Relaxed structures: amorphous C56B25N10Si9 at 3.165 g/cm³

A learned potential made each cell by melting and quenching, and DFT then relaxed it at 0 K.

A cell of the glass, at a fixed density (B24C55N10Si9), relaxed in r2SCAN+rVV10:
98
Lattice="8.8315 0 0 0 8.8315 0 0 0 8.8315" pbc="T T T"
N 4.334 1.363 0.108
C 0.974 4.748 0.074
N 4.612 7.541 0.129
B 3.303 6.781 0.36
B 7.556 7.695 0.461
C 0.505 5.988 0.605
N 8.772 8.511 0.571
N 7.846 6.157 0.725
Si 6.046 1.197 0.871
B 1.079 2.675 0.895
C 2.518 3.321 0.904
C 2.532 8.088 0.962
B 3.475 2.103 1.088
C 6.79 3.861 1.322
B 5.278 4.171 1.282
N 6.644 8.456 1.475
B 1.019 8.742 1.569
Si 5.562 7.08 1.746
C 0.62 1.563 1.802
B 6.944 5.479 1.89
C 6.832 2.548 2.058
B 3.462 8.532 2.084
C 3.435 1.187 2.343
B 2.986 4.112 2.304
Si 1.24 6.323 2.279
N 4.455 3.778 2.398
C 8.091 1.758 2.481
N 2.809 5.633 2.537
B 7.237 0.38 2.791
N 4.456 7.721 2.824
C 0.727 8.026 2.981
Si 1.869 1.673 3.109
N 0.284 5.198 3.34
C 4.37 1.446 3.445
B 0.66 3.786 3.438
C 6.222 2.52 3.492
C 2.164 3.427 3.548
B 7.58 5.617 3.548
C 5.925 0.988 3.607
C 4.822 2.976 3.568
Si 3.421 6.788 3.742
C 8.217 8.309 3.668
C 8.523 2.575 3.77
C 7.421 7.14 4.018
B 1.781 7.731 4.045
C 7.17 3.086 4.488
C 3.584 0.937 4.646
C 2.861 3.75 4.731
C 6.304 7.529 4.726
C 0.554 1.556 4.798
C 7.108 4.635 4.778
C 5.981 0.218 4.927
C 4.261 3.377 4.96
C 8.438 0.298 5.061
Si 0.864 5.481 5.077
B 2.127 1.083 5.221
C 5.525 6.495 5.274
C 5.869 5.149 5.44
C 1.236 7.234 5.366
C 4.165 6.896 5.642
C 4.707 0.51 5.656
C 7.152 0.842 5.733
B 4.059 2.001 5.761
C 7.116 2.346 5.814
C 2.203 4.473 5.755
C 8.268 4.747 5.848
C 0.053 7.956 5.901
Si 8.823 2.948 6.1
C 4.812 4.313 6.083
C 4 8.22 6.197
Si 3.435 5.513 6.629
C 2.228 0.905 6.799
C 7.969 7.125 6.819
C 3.027 2.173 6.922
B 1.853 7.252 6.882
C 8.21 5.675 7.047
C 2.943 8.437 7.133
B 6.937 0.392 7.231
B 2.139 3.445 7.195
C 0.427 7.915 7.327
Si 6.644 2.914 7.5
C 4.995 3.611 7.522
C 0.76 2.745 7.706
C 6.924 7.787 7.651
B 1.108 1.287 7.757
B 4.181 2.316 7.809
B 0.736 6.307 7.801
B 5.663 7.057 8.055
N 6.734 1.369 8.181
C 5.847 5.606 8.217
C 0.402 0.096 8.275
B 7.339 5.283 8.321
C 3.419 5.379 8.494
C 2.37 4.329 8.586
C 4.805 4.695 8.638
B 3.595 8.684 8.689
C 0.144 3.582 8.819
C 7.525 3.836 8.818

A cell of the glass, at a fixed density (B26C57N10Si9), relaxed in r2SCAN+rVV10:
102
Lattice="8.9327 0 0 0 8.9327 0 0 0 8.9327" pbc="T T T"
C 5.975 1.8 0.294
B 1.05 6.597 0.253
C 6.294 8.352 0.521
C 4.037 6.096 0.568
N 0.195 3.383 0.674
C 8.88 7.609 0.66
Si 1.833 3.421 0.934
B 4.209 4.633 0.857
B 8.204 2.327 0.978
C 6.762 2.985 1.037
C 3.296 8.5 1.214
B 1.937 0.374 1.279
C 5.876 0.57 1.314
C 3.942 1.932 1.348
Si 7.36 6.723 1.32
C 2.43 1.838 1.471
C 0.465 8.715 1.545
C 3.366 6.975 1.569
C 4.385 0.539 1.708
C 1.944 6.26 1.683
B 8.28 0.646 2.189
B 2.374 4.737 2.178
C 6.305 3.411 2.413
C 3.938 4.351 2.395
B 4.718 2.84 2.532
C 6.766 0.438 2.617
C 8.542 2.071 2.738
C 6.185 4.866 2.888
C 7.413 5.696 2.929
C 2.263 2.037 2.975
C 4.769 5.459 2.997
B 1.436 6.933 3.048
C 4.103 6.86 2.983
B 0.712 8.38 3.028
C 6.318 8.032 3.11
C 4.307 0.474 3.243
C 4.914 8.044 3.298
C 7.296 2.715 3.401
B 2.874 3.492 3.351
C 0.867 2.231 3.5
C 2.933 0.868 3.744
C 4.993 1.709 3.777
C 8.466 4.926 3.804
C 7.038 6.981 3.843
B 0.174 0.832 3.865
C 6.459 1.498 3.855
Si 1.378 5.024 3.915
B 2.089 8.526 3.928
B 2.88 6.858 4.021
C 5.419 5.04 4.239
Si 8.75 6.764 4.394
C 7.923 3.594 4.504
B 0.351 2.843 4.807
C 3.279 3.327 4.853
B 3.584 1.736 4.977
B 4.664 3.955 4.98
B 6.168 6.258 5.015
C 8.292 0.657 5.132
C 6.999 1.056 5.183
C 3.04 6.203 5.38
B 2.239 7.768 5.435
N 5.184 7.303 5.66
C 1.966 5.185 5.756
N 0.776 7.314 5.847
C 2.433 3.749 6.005
C 1.209 2.902 6.071
Si 7.001 3.956 6.055
N 7.065 5.639 6.084
C 4.233 6.365 6.113
N 5.318 3.517 6.219
C 3.372 1.079 6.436
C 6.262 1.166 6.478
B 5.028 2.052 6.455
C 2.838 8.701 6.527
Si 8.923 8.714 6.548
B 1.209 6.136 6.811
Si 5.907 8.359 6.831
C 0.94 2.153 7.156
C 3.192 3.486 7.276
C 4.488 4.199 7.35
C 4.467 5.671 7.308
N 7.581 7.899 7.316
C 3.809 2.032 7.505
Si 7.589 6.196 7.536
N 7.473 3.414 7.62
C 0.384 1.111 7.744
C 2.811 7.995 7.697
B 6.969 1.806 7.906
N 0.21 5.625 7.869
N 2.09 6.81 7.904
Si 0.34 3.894 8.027
C 2.352 4.183 8.299
B 3.045 5.662 8.313
B 5.238 6.364 8.509
C 5.287 7.982 8.485
C 8.196 1.115 8.665
C 4.936 3.78 8.708
B 3.824 8.259 8.747
B 6.522 4.05 8.845
B 7.774 8.494 8.797
C 4.57 2.267 8.924
N 6.674 5.708 8.916

A cell of the glass, at a fixed density (B24C55N10Si9), relaxed in r2SCAN+rVV10:
98
Lattice="8.8315 0 0 0 8.8315 0 0 0 8.8315" pbc="T T T"
C 7.366 0.229 0.159
C 7.992 4.133 0.271
C 1.741 5.897 0.304
B 3.565 3.564 0.507
C 4.905 4.449 0.492
C 7.652 6.435 0.65
C 0.69 2.409 0.809
B 7.971 2.676 0.792
Si 0.493 7.254 0.795
C 2.523 0.782 0.879
C 0.958 0.969 1.002
C 4.364 8.03 1.041
C 4.842 6.677 1.124
C 7.836 5.127 1.183
B 5.784 1.926 1.511
C 3.036 8.41 1.489
C 6.846 8.813 1.575
B 6.879 7.187 1.747
C 2.951 3.383 1.868
Si 2.34 5.346 1.959
B 5.267 -0.001 2.094
B 3.194 1.714 2.129
C 7.186 2.336 2.145
C 5.119 4.573 2.113
B 1.278 3.125 2.233
C 5.238 6.059 2.285
C 0.393 0.689 2.438
N 4.683 1.449 2.351
C 7.673 0.876 2.543
B 0.805 7.916 2.715
C 2.439 7.904 2.704
C 3.761 4.178 2.79
N 0.984 4.525 2.837
Si 8.225 5.323 3.058
Si 6.362 3.51 3.233
C 3.077 6.649 3.21
C 0.945 1.875 3.278
B 7.433 7.285 3.277
C 2.451 1.647 3.548
C 4.619 6.691 3.469
C 5.154 8.117 3.56
B 4.893 1.413 3.83
C 8.797 6.907 3.808
C 7.364 0.48 3.954
B 2.771 0.19 4.087
C 3.374 4.011 4.161
B 1.473 4.871 4.222
C 6.522 8.109 4.177
N 7.09 4.681 4.265
N 5.548 2.533 4.367
C 4.297 0.119 4.465
C 2.903 2.724 4.493
C 2.439 6.108 4.455
C 0.184 2.085 4.567
C 8.101 1.027 4.942
B 4.677 6.103 4.915
C 3.479 5.162 5.184
N 2.045 8.58 5.317
N 0.832 4.347 5.369
B 1.888 7.2 5.441
C 0.21 3.127 5.482
C 6.629 7.678 5.591
Si 8.415 6.924 5.688
C 3.014 2.375 5.856
Si 6.465 4.957 5.907
C 5.618 6.597 5.944
Si 5.026 2.434 5.952
B 4.353 8.664 6.021
C 7.885 0.715 6.373
N 1.086 6.657 6.518
C 2.937 4.927 6.605
B 1.265 5.124 6.607
C 6.595 8.79 6.631
Si 2.116 0.916 6.655
C 5.263 0.86 6.686
C 8.333 3.08 6.747
N 5.62 3.77 6.842
B 2.988 3.459 6.918
N 7.666 5.651 6.968
C 7.825 1.92 7.241
B 0.314 0.516 7.342
N 3.96 7.719 7.296
B 5.237 6.782 7.482
B 8.345 4.431 7.562
Si 3.107 6.227 7.9
B 7.268 6.653 8.041
C 6.601 8.091 7.952
C 4.732 1.088 8.118
C 3.14 1.291 8.325
C 2.766 2.782 8.268
B 5.574 3.502 8.323
B 0.968 4.634 8.485
B 4.779 8.439 8.452
C 7.201 1.686 8.56
C 1.449 3.175 8.746
C 0.127 0.07 8.817
C 5.709 2.038 8.812
C 4.759 5.868 8.77

A cell of the glass, at a fixed density (B26C57N10Si9), relaxed in r2SCAN+rVV10:
102
Lattice="8.9327 0 0 0 8.9327 0 0 0 8.9327" pbc="T T T"
C 7.953 0.908 0.089
Si 0.219 3.701 0.274
C 4.399 5.689 0.353
B 7.073 6.883 0.426
B 7.075 2.032 0.644
C 6.795 5.308 0.693
C 4.225 0.452 0.793
C 5.219 3.379 0.825
C 4.184 6.956 0.77
B 3.274 8.121 0.807
C 2.395 1.896 0.991
C 5.394 4.87 1.121
N 8.173 7.536 1.138
B 0.611 7.032 1.185
C 1.794 8.095 1.31
B 5.204 8.228 1.256
B 8.064 0.049 1.386
C 1.665 3.152 1.355
B 1.445 0.659 1.544
C 2.594 4.321 1.629
C 0.565 5.552 1.578
C 3.704 1.447 1.787
C 4.621 2.658 1.922
C 7.223 2.226 2.121
Si 7.861 5.791 2.259
C 1.773 5.307 2.413
N 0.8 2.896 2.55
B 8.287 3.254 2.541
C 7.816 0.906 2.623
B 3.836 3.857 2.561
N 5.099 4.955 2.589
C 5.926 2.561 2.835
C 5.391 8.059 2.827
B 0.522 1.387 2.898
B 2.091 8.73 2.957
C 3.344 0.74 3.109
B 2.472 6.53 3.057
Si 4.498 6.533 3.241
N 7.696 4.357 3.305
B 6.112 4.058 3.422
N 7.586 6.979 3.499
B 6.745 8.1 3.48
B 4.755 0.286 3.804
C 1.67 7.558 3.926
C 7.125 0.613 3.952
C 5.839 1.529 3.988
C 3.322 3.495 4.014
Si 1.65 4.172 3.97
C 0.299 1.683 4.495
Si 3.049 1.782 4.538
Si 8.9 7.222 4.549
B 8.454 4.438 4.608
C 0.302 3.162 4.955
C 5.979 3.881 4.989
C 8.058 0.933 5.11
C 4.627 6.305 5.133
C 5.935 2.403 5.294
Si 3.942 4.607 5.313
N 8.752 5.658 5.305
B 3.757 7.629 5.345
C 1.487 1.408 5.351
C 2.166 7.732 5.374
C 4.589 8.854 5.474
N 2.213 5.031 5.697
C 5.95 6.177 5.795
C 8.756 8.644 5.773
C 1.367 0.036 6.031
C 7.179 1.877 6
C 6.347 4.788 5.982
C 3.91 1.171 6.052
C 1.169 2.687 6.152
B 2.297 6.388 6.178
C 4.872 2.29 6.42
C 6.557 7.287 6.413
C 5.712 8.537 6.389
C 7.799 2.966 6.674
C 4.158 3.515 6.728
B 1.92 3.916 6.768
Si 8.788 5.508 6.998
B 8.027 7.944 7.028
B 6.465 0.839 7.084
C 7.292 4.319 7.078
B 0.124 2.413 7.226
C 3.281 0.796 7.367
C 1.945 0.046 7.496
N 0.214 7.035 7.62
C 5.381 7.648 7.582
C 3.243 3.503 7.75
N 2.699 6.493 7.655
C 5.459 1.815 7.773
B 1.576 7.503 7.83
N 1.01 4.541 7.873
C 7.291 0.009 8.084
B 4.144 6.82 8.072
C 4.273 1.116 8.396
B 3.02 2.154 8.441
B 1.54 1.178 8.501
C 0.166 1.798 8.558
C 7.166 4.119 8.608
Si 2.697 4.97 8.705
C 6.236 7.98 8.73
C 6.069 2.919 8.752

A cell of the glass, at a fixed density (B24C55N10Si9), relaxed in r2SCAN+rVV10:
98
Lattice="8.8315 0 0 0 8.8315 0 0 0 8.8315" pbc="T T T"
C 8.367 4.588 0.027
B 6.32 0.55 0.109
C 1.407 0.777 0.178
C 7.559 3.212 0.222
C 1.086 4.721 0.2
C 5.438 1.848 0.388
C 0.798 2.14 0.412
C 3.215 2.845 0.543
B 3.97 4.262 0.519
Si 5.939 7.075 0.516
C 3.039 7.495 0.913
B 2.41 0.154 1.066
C 5.476 4.214 1.113
Si 8.502 8.808 1.182
C 0.479 7.145 1.321
N 4.346 7.13 1.279
C 7.85 4.939 1.445
N 6.7 8.435 1.368
C 1.72 5.237 1.455
C 6.363 5.415 1.471
C 7.932 3.413 1.702
C 1.951 6.771 1.688
C 0.397 2.578 1.815
C 4.978 1.986 1.854
C 3.421 2.195 1.912
B 8.817 5.898 2.177
C 5.618 3.237 2.332
C 2.709 0.865 2.379
Si 5.932 0.593 2.54
C 8.77 1.271 2.465
B 2.609 4.552 2.475
B 4.739 6.998 2.683
C 7.088 2.994 2.835
C 5.897 5.962 2.87
B 1.315 3.077 2.99
C 2.926 3.117 2.984
B 1.263 0.755 3.081
C 2.52 6.823 3.106
C 7.493 1.563 3.208
C 4.814 8.365 3.394
C 3.532 0.288 3.511
C 5.109 3.715 3.556
C 2.844 5.584 3.571
C 8.826 6.085 3.718
C 5.525 4.944 3.959
C 2.656 7.976 4.012
N 7.767 8.148 3.961
Si 7.083 6.619 4.07
B 0.211 7.617 4.069
B 7.844 3.093 4.223
N 0.495 3.334 4.177
B 3.953 3.009 4.257
C 1.356 8.614 4.293
B 7.368 0.584 4.373
C 3.948 1.313 4.591
Si 0.818 4.908 4.764
B 5.114 0.262 4.905
C 2.709 5.154 4.968
C 3.203 7.511 5.272
B 5.975 5.11 5.375
B 1.658 0.716 5.537
C 3.516 3.967 5.481
C 6.543 0.591 5.588
N 6.296 6.549 5.695
C 3.021 1.473 5.773
C 7.382 3.011 5.758
C 4.346 8.048 5.759
C 6.398 1.939 6.035
C 2.691 6.324 5.962
B 2.618 2.928 6.136
N 0.241 5.635 6.232
B 5.001 6.765 6.311
N 0.565 0.902 6.41
C 6.648 4.203 6.431
B 1.242 6.532 6.548
C 5.316 2.306 6.707
Si 0.039 2.507 6.756
B 4.226 4.296 6.898
C 4.082 1.504 7.006
C 1.586 3.4 7.097
C 3.746 6.127 7.137
Si 7.094 8.431 7.081
C 5.586 3.634 7.341
Si 7.772 5.379 7.294
B 4.322 8.777 7.273
N 1.188 7.523 7.632
B 0.752 0.237 7.707
C 1.938 4.531 7.921
C 3.383 4.901 8.026
N 7.64 6.964 8.032
Si 2.967 7.631 7.993
N 5.584 8.31 7.997
C 7.842 0.709 8.393
C 8.318 2.127 8.43
B 4.04 1.95 8.473
B 1.859 3.08 8.709
B 0.179 7.055 8.66
C 6.045 3.292 8.819

A cell of the glass, at a fixed density (B26C57N10Si9), relaxed in r2SCAN+rVV10:
102
Lattice="8.9327 0 0 0 8.9327 0 0 0 8.9327" pbc="T T T"
C 4.191 0.505 0.134
B 1.963 6.863 0.081
C 3.804 4.843 0.155
C 0.27 3.501 0.265
C 1.195 5.622 0.642
B 2.015 1.641 0.71
N 3.577 1.776 0.727
C 1.475 3.143 0.911
B 2.331 4.537 0.999
C 6.129 6.995 1.03
C 3.105 7.178 1.042
C 4.036 8.313 1.088
N 8.291 8.677 1.134
Si 5.552 5.133 1.217
B 8.041 1.388 1.346
N 6.487 1.412 1.558
N 7.18 4.457 1.651
B 7.379 7.571 1.715
C 1.779 0.461 1.817
B 0.601 8.432 1.823
C 5.254 7.888 1.922
C 2.919 8.502 2.029
C 0.746 5.791 2.139
N 4.943 3.723 2.197
B 3.315 6.197 2.211
Si 3.981 2.365 2.356
Si 6.513 3.058 2.358
B 1.533 3.511 2.424
B 5.803 0.433 2.489
B 8.353 4.84 2.641
C 2.054 5.262 2.693
C 0.461 7.247 2.819
B 8.9 1.756 2.888
C 4.518 7.095 3.038
C 1.546 1.246 3.121
C 2.423 2.486 3.138
C 7.891 7.208 3.144
C 3.289 7.903 3.247
N 4.835 1.162 3.263
C 0.14 3.444 3.306
B 7.647 2.639 3.834
C 7.631 5.831 3.768
B 7.224 8.474 3.869
C 7.877 1 4.059
C 1.199 7.195 4.052
C 1.916 5.071 4.209
C 6.251 5.527 4.212
C 5.238 6.658 4.317
C 2.399 7.999 4.401
C 1.908 0.527 4.494
B 4.343 0.871 4.549
B 1.168 3.645 4.54
C 2.62 2.756 4.598
C 3.272 5.017 4.758
C 6.125 7.916 4.811
C 3.635 3.738 4.922
C 6.118 4.336 4.95
C 0.941 6.116 4.952
C 8.425 5.707 5.13
C 2.992 1.41 5.163
C 7.293 3.526 5.167
C 4.056 6.151 5.213
Si 0.287 0.69 5.299
C 5.302 0.008 5.502
B 7.352 1.946 5.601
B 4.932 3.534 5.615
C 8.403 4.314 5.626
B 3.019 7.265 5.687
C 5.952 1.237 5.954
C 0.449 3.482 6.205
C 1.676 6.332 6.221
Si 7.406 7.126 6.154
N 8.801 8.241 6.207
C 8.814 2.068 6.409
C 5.053 2.228 6.554
B 3.531 1.614 6.66
B 4.352 8.212 6.687
Si 5.587 5.18 6.757
B 4.044 6.509 6.848
C 1.664 3.838 6.945
B 0.976 7.505 6.875
C 2.148 5.188 7.033
C 5.493 6.954 7.208
C 2.414 2.738 7.455
C 3.679 0.308 7.649
C 0.084 1.571 7.836
N 6.893 4.604 7.767
B 2.189 0.227 7.914
C 3.223 5.624 7.879
N 7.795 6.866 7.942
C 1.565 1.599 8.007
C 5.577 2.562 7.973
N 6.772 8.881 8.055
B 6.944 3.229 8.194
B 7.951 5.476 8.178
C 1.333 7.979 8.229
Si 8.5 8.648 8.204
B 6.383 7.42 8.392
Si 3.916 3.127 8.515
Si 5.889 1.063 8.854
C 8.23 2.47 8.877
C 0.184 4.86 8.879
